Relaxed structures from a DFT study of CHNH2 adsorbed on Si/Ti-terminated Ti5Si3(0001)

They can include metastable forms and reference structures, such as a clean host or a free molecule. Learned potentials proposed many of the starting structures, and made any amorphous part.

A slab (CH3NSi36Ti54, net moment 2.5 μB), relaxed in rev-vdW-DF2 with the first 48 atoms held:
95
Lattice="12.894 0 0 -6.447 11.1665 0 0 0 22.5" pbc="T T F"
Si 6.447 0.807 6
Si 2.525 1.458 6
Si 10.369 1.458 6
Ti 0 1.858 6
Ti 4.838 2.793 6
Ti 8.056 2.793 6
Si 0 4.529 6
Si 3.922 5.18 6
Si 8.972 5.18 6
Ti 6.447 5.58 6
Ti -1.609 6.515 6
Ti 1.609 6.515 6
Si 6.447 8.251 6
Si -2.525 8.902 6
Si 2.525 8.902 6
Ti 0 9.303 6
Ti -4.838 10.237 6
Ti 4.838 10.237 6
Ti 4.298 0 7.276
Ti 8.596 0 7.276
Ti -2.149 3.722 7.276
Ti 2.149 3.722 7.276
Ti -4.298 7.444 7.276
Ti 4.298 7.444 7.276
Ti 1.609 0.929 8.552
Ti 11.285 0.929 8.552
Ti 6.447 1.864 8.552
Si 3.922 2.264 8.552
Si 8.972 2.264 8.552
Si 0 2.915 8.552
Ti 4.838 4.651 8.552
Ti 8.056 4.651 8.552
Ti 0 5.586 8.552
Si -2.525 5.987 8.552
Si 2.525 5.987 8.552
Si 6.447 6.637 8.552
Ti -1.609 8.373 8.552
Ti 1.609 8.373 8.552
Ti 6.447 9.308 8.552
Si -3.922 9.709 8.552
Si 3.922 9.709 8.552
Si 0 10.36 8.552
Ti 4.298 0 9.829
Ti 8.596 0 9.829
Ti -2.149 3.722 9.829
Ti 2.149 3.722 9.829
Ti -4.298 7.444 9.829
Ti 4.298 7.444 9.829
Ti -1.586 6.529 11.037
Ti 1.569 6.536 11.036
Ti -0.002 9.258 11.025
Si 6.45 0.749 11.133
Si 2.548 1.47 11.077
Si 10.352 1.471 11.078
Ti 0.004 1.821 11.083
Ti 4.864 2.806 11.087
Ti 8.033 2.804 11.082
Si -0.001 4.493 11.13
Si 3.878 5.209 11.124
Si 9.01 5.202 11.121
Ti 6.446 5.553 11.083
Si 6.449 8.229 11.078
Si -2.555 8.917 11.109
Si 2.549 8.916 11.141
Ti -4.864 10.255 11.086
Ti 4.865 10.252 11.09
Ti 4.246 0.014 12.535
Ti 8.661 0.021 12.539
Ti 2.142 3.675 12.531
Ti 10.76 3.674 12.538
Ti 4.348 7.483 12.539
Ti 8.561 7.484 12.536
Ti 1.629 0.933 13.469
Ti 11.272 0.947 13.475
Ti 6.45 1.892 13.477
Ti 4.853 4.643 13.477
Ti 8.035 4.636 13.475
Si -2.577 5.962 13.536
Si 2.565 5.973 13.514
Ti -1.496 8.299 13.472
Ti 6.461 9.288 13.475
Si 0.007 10.424 13.491
Ti -0.011 5.684 13.562
Ti 1.555 8.344 13.586
Si 3.958 2.285 13.708
Si 8.941 2.289 13.711
Si 0.006 2.882 13.691
Si 6.454 6.594 13.71
Si -3.934 9.717 13.707
Si 3.97 9.732 13.702
C 0.046 7.529 14.859
H -0.769 8.158 15.353
N 0.131 6.287 15.625
H 1.009 6.131 16.121
H -0.675 6.073 16.221

A slab (CH3NSi36Ti54, net moment 0.9 μB), relaxed in rev-vdW-DF2 with the first 48 atoms held:
95
Lattice="12.894 0 0 -6.447 11.1665 0 0 0 22.5" pbc="T T F"
Si 6.447 0.807 6
Si 2.525 1.458 6
Si 10.369 1.458 6
Ti 0 1.858 6
Ti 4.838 2.793 6
Ti 8.056 2.793 6
Si 0 4.529 6
Si 3.922 5.18 6
Si 8.972 5.18 6
Ti 6.447 5.58 6
Ti -1.609 6.515 6
Ti 1.609 6.515 6
Si 6.447 8.251 6
Si -2.525 8.902 6
Si 2.525 8.902 6
Ti 0 9.303 6
Ti -4.838 10.237 6
Ti 4.838 10.237 6
Ti 4.298 0 7.276
Ti 8.596 0 7.276
Ti -2.149 3.722 7.276
Ti 2.149 3.722 7.276
Ti -4.298 7.444 7.276
Ti 4.298 7.444 7.276
Ti 1.609 0.929 8.552
Ti 11.285 0.929 8.552
Ti 6.447 1.864 8.552
Si 3.922 2.264 8.552
Si 8.972 2.264 8.552
Si 0 2.915 8.552
Ti 4.838 4.651 8.552
Ti 8.056 4.651 8.552
Ti 0 5.586 8.552
Si -2.525 5.987 8.552
Si 2.525 5.987 8.552
Si 6.447 6.637 8.552
Ti -1.609 8.373 8.552
Ti 1.609 8.373 8.552
Ti 6.447 9.308 8.552
Si -3.922 9.709 8.552
Si 3.922 9.709 8.552
Si 0 10.36 8.552
Ti 4.298 0 9.829
Ti 8.596 0 9.829
Ti -2.149 3.722 9.829
Ti 2.149 3.722 9.829
Ti -4.298 7.444 9.829
Ti 4.298 7.444 9.829
Si 6.442 0.766 11.096
Si 2.562 1.476 11.1
Si 10.353 1.469 11.09
Ti 0.012 1.831 11.076
Ti 4.864 2.811 11.06
Ti 8.031 2.801 11.091
Si 0.001 4.495 11.09
Si 3.892 5.197 11.091
Si 9.003 5.2 11.109
Ti 6.444 5.545 11.065
Ti -1.578 6.534 11.081
Ti 1.582 6.529 11.078
Si 6.45 8.209 11.1
Si -2.554 8.919 11.087
Si 2.553 8.913 11.084
Ti 0 9.268 11.081
Ti 4.867 10.241 11.08
Ti -4.869 10.256 11.089
Ti -2.147 3.734 12.538
Ti 2.158 3.732 12.538
Ti 4.29 7.438 12.537
Ti -4.281 7.453 12.538
Ti -2.153 11.146 12.537
Ti 2.152 11.142 12.519
Ti 11.353 0.892 13.43
Ti 1.612 0.931 13.471
Ti 6.465 1.906 13.481
Ti 4.857 4.636 13.454
Ti 8.063 4.65 13.548
Ti 0.006 5.571 13.462
Ti -1.617 8.389 13.466
Ti 1.623 8.383 13.461
Ti 6.449 9.299 13.475
Si 9.015 2.217 13.642
Si 3.948 2.261 13.638
Si 6.453 6.615 13.637
Si 0.008 2.887 13.671
Si -2.476 6.019 13.671
Si 2.5 6.003 13.679
Si -3.955 9.728 13.692
Si 3.958 9.72 13.681
Si 0.003 10.336 13.669
C 7.603 3.008 14.878
H 6.96 2.285 15.465
N 8.117 4.104 15.659
H 9.019 3.951 16.118
H 7.445 4.558 16.283
